Relaxed structures from a DFT study of OSiO adsorbed on Si-terminated CoSi2(111)

They can include metastable forms and reference structures, such as a clean host or a free molecule. Learned potentials proposed many of the starting structures, and made any amorphous part.

A slab (Co36O2Si73), relaxed in rev-vdW-DF2 with the first 54 atoms held:
111
Lattice="11.3475 0 0 -5.6737 9.8272 0 0 0 25" pbc="T T F"
Si 0 2.184 6
Si 3.783 2.184 6
Si 7.565 2.184 6
Si -1.891 5.46 6
Si 1.891 5.46 6
Si 5.674 5.46 6
Si -3.782 8.735 6
Si 0 8.735 6
Si 3.783 8.735 6
Co 1.891 1.092 6.772
Co 5.674 1.092 6.772
Co 9.456 1.092 6.772
Co 0 4.368 6.772
Co 3.783 4.368 6.772
Co 7.565 4.368 6.772
Co -1.891 7.643 6.772
Co 1.891 7.643 6.772
Co 5.674 7.643 6.772
Si 0 0 7.544
Si 3.783 0 7.544
Si 7.565 0 7.544
Si -1.891 3.276 7.544
Si 1.891 3.276 7.544
Si 5.674 3.276 7.544
Si -3.783 6.552 7.544
Si 0 6.552 7.544
Si 3.783 6.552 7.544
Si 1.891 1.092 9.088
Si 5.674 1.092 9.088
Si 9.456 1.092 9.088
Si 0 4.368 9.088
Si 3.783 4.368 9.088
Si 7.565 4.368 9.088
Si -1.891 7.643 9.088
Si 1.891 7.643 9.088
Si 5.674 7.643 9.088
Co 0 0 9.861
Co 3.783 0 9.861
Co 7.565 0 9.861
Co -1.891 3.276 9.861
Co 1.891 3.276 9.861
Co 5.674 3.276 9.861
Co -3.783 6.552 9.861
Co 0 6.552 9.861
Co 3.783 6.552 9.861
Si 0 2.184 10.633
Si 3.783 2.184 10.633
Si 7.565 2.184 10.633
Si -1.891 5.46 10.633
Si 1.891 5.46 10.633
Si 5.674 5.46 10.633
Si -3.782 8.735 10.633
Si 0 8.735 10.633
Si 3.783 8.735 10.633
Si -1.848 3.263 12.196
Si 1.912 3.256 12.19
Si 5.7 3.266 12.177
Si -3.75 6.532 12.199
Si 0.026 6.522 12.192
Si 3.812 6.533 12.194
Si -5.641 9.808 12.2
Si -1.875 9.801 12.168
Si 1.925 9.804 12.178
Co 0.029 2.163 12.95
Co 3.789 2.167 12.937
Co 7.609 2.18 12.933
Co -1.866 5.444 12.948
Co 1.916 5.44 12.935
Co 0.017 8.698 12.932
Co 5.7 5.444 12.954
Co -3.759 8.715 12.958
Co 3.808 8.72 12.95
Si 5.699 1.077 13.55
Si 1.914 1.076 13.732
Si 9.473 1.079 13.713
Si 3.803 4.346 13.697
Si 0.02 4.352 13.718
Si 7.585 4.351 13.715
Si -1.87 7.63 13.731
Si 1.907 7.631 13.692
Si 5.694 7.632 13.716
Si 1.915 5.443 15.249
Si 0.036 2.159 15.269
Si 3.796 2.175 15.274
Si 7.599 2.174 15.282
Si -1.868 5.46 15.269
Si 5.702 5.46 15.276
Si -3.761 8.719 15.269
Si 0.024 8.713 15.269
Si 3.822 8.716 15.273
Co 5.701 1.085 15.79
Co 1.935 1.069 16.049
Co 9.475 1.07 16.016
Co 0.021 4.352 16.024
Co 3.812 4.361 15.988
Co 7.579 4.356 16.019
Co 1.922 7.632 15.982
Co 5.707 7.636 16.025
Co -1.865 7.65 16.048
Si 0.016 0.003 16.697
Si -1.876 3.264 16.682
Si 1.918 3.277 16.691
Si -3.756 6.536 16.7
Si 0.033 6.543 16.68
Si 3.791 6.537 16.68
Si 5.678 3.278 16.791
Si 1.909 9.799 16.784
Si -1.882 9.808 16.855
Si 5.603 1.028 18.027
O 7.002 0.214 18.397
O 5.599 2.646 18.401

A slab (Co36O2Si73), relaxed in rev-vdW-DF2 with the first 54 atoms held:
111
Lattice="11.3475 0 0 -5.6737 9.8272 0 0 0 25" pbc="T T F"
Si 0 2.184 6
Si 3.783 2.184 6
Si 7.565 2.184 6
Si -1.891 5.46 6
Si 1.891 5.46 6
Si 5.674 5.46 6
Si -3.782 8.735 6
Si 0 8.735 6
Si 3.783 8.735 6
Co 1.891 1.092 6.772
Co 5.674 1.092 6.772
Co 9.456 1.092 6.772
Co 0 4.368 6.772
Co 3.783 4.368 6.772
Co 7.565 4.368 6.772
Co -1.891 7.643 6.772
Co 1.891 7.643 6.772
Co 5.674 7.643 6.772
Si 0 0 7.544
Si 3.783 0 7.544
Si 7.565 0 7.544
Si -1.891 3.276 7.544
Si 1.891 3.276 7.544
Si 5.674 3.276 7.544
Si -3.783 6.552 7.544
Si 0 6.552 7.544
Si 3.783 6.552 7.544
Si 1.891 1.092 9.088
Si 5.674 1.092 9.088
Si 9.456 1.092 9.088
Si 0 4.368 9.088
Si 3.783 4.368 9.088
Si 7.565 4.368 9.088
Si -1.891 7.643 9.088
Si 1.891 7.643 9.088
Si 5.674 7.643 9.088
Co 0 0 9.861
Co 3.783 0 9.861
Co 7.565 0 9.861
Co -1.891 3.276 9.861
Co 1.891 3.276 9.861
Co 5.674 3.276 9.861
Co -3.783 6.552 9.861
Co 0 6.552 9.861
Co 3.783 6.552 9.861
Si 0 2.184 10.633
Si 3.783 2.184 10.633
Si 7.565 2.184 10.633
Si -1.891 5.46 10.633
Si 1.891 5.46 10.633
Si 5.674 5.46 10.633
Si -3.782 8.735 10.633
Si 0 8.735 10.633
Si 3.783 8.735 10.633
Si -1.854 3.264 12.196
Si 1.919 3.258 12.193
Si 5.706 3.254 12.191
Si -3.75 6.538 12.187
Si 0.025 6.537 12.186
Si 3.81 6.541 12.189
Si -5.636 9.818 12.192
Si -1.863 9.806 12.191
Si 1.913 9.807 12.194
Co 0.033 2.171 12.949
Co 3.809 2.165 12.937
Co 7.598 2.167 12.933
Co -1.866 5.449 12.95
Co 1.915 5.447 12.934
Co 5.697 5.444 12.928
Co -3.755 8.722 12.948
Co 3.812 8.73 12.93
Co 0.015 8.716 12.957
Si 1.918 1.076 13.729
Si 5.698 1.075 13.71
Si 9.482 1.084 13.715
Si 0.02 4.368 13.713
Si 3.797 4.352 13.695
Si 7.586 4.359 13.698
Si -1.872 7.63 13.734
Si 1.909 7.632 13.685
Si 5.696 7.628 13.697
Si 3.81 2.172 15.25
Si 7.596 2.173 15.248
Si 5.65 5.421 15.224
Si 3.818 8.734 15.242
Si 0.041 2.175 15.267
Si 1.923 5.445 15.255
Si -1.877 5.458 15.271
Si -3.783 8.721 15.257
Si -0.003 8.697 15.286
Co 1.927 1.065 16.044
Co 5.711 1.083 16.006
Co 9.491 1.091 16.022
Co 3.789 4.338 16.003
Co 0.021 4.376 16.013
Co 7.57 4.36 15.994
Co -1.907 7.638 16.042
Co 1.928 7.637 15.962
Co 5.692 7.615 15.997
Si 3.847 0.055 16.744
Si -1.878 3.281 16.681
Si 1.893 3.264 16.707
Si 5.688 3.264 16.687
Si 3.793 6.541 16.672
Si 7.468 6.472 16.745
Si -5.659 9.806 16.698
Si 1.92 9.818 16.662
Si 0.102 6.548 16.805
O -2.819 7.065 17.931
O -0.213 6.999 18.414
Si -1.547 8.014 18.527
